Relaxed crystal structures

ReSbO6 (R-3), relaxed in r2SCAN+rVV10:
{"group": "R-3", "cell": {"a": 4.985, "c": 13.18}, "sites": [["Re", "3a", 0, 0, 0], ["Sb", "3b", 0, 0, 0.5], ["O", "18f", 0.01, 0.3841, 0.7474]]}

TlGeSbO6 (P312), relaxed in r2SCAN+rVV10:
{"group": "P312", "cell": {"a": 5.106, "c": 4.702}, "sites": [["Tl", "1a", 0, 0, 0], ["Ge", "1d", "1/3", "2/3", 0.5], ["Sb", "1f", "2/3", "1/3", 0.5], ["O", "6l", 0.3602, 0.9879, 0.2758]]}

LiSbTeO6 (R3), relaxed in r2SCAN+rVV10:
{"group": "R3", "cell": {"a": 5.035, "c": 13.344}, "sites": [["Te", "3a", 0, 0, 0], ["Sb", "3a", 0, 0, 0.5006], ["Li", "3a", 0, 0, 0.2899], ["O", "9b", 0.2953, 0.34, 0.0753], ["O", "9b", 0.7028, 0.6777, 0.9142]]}
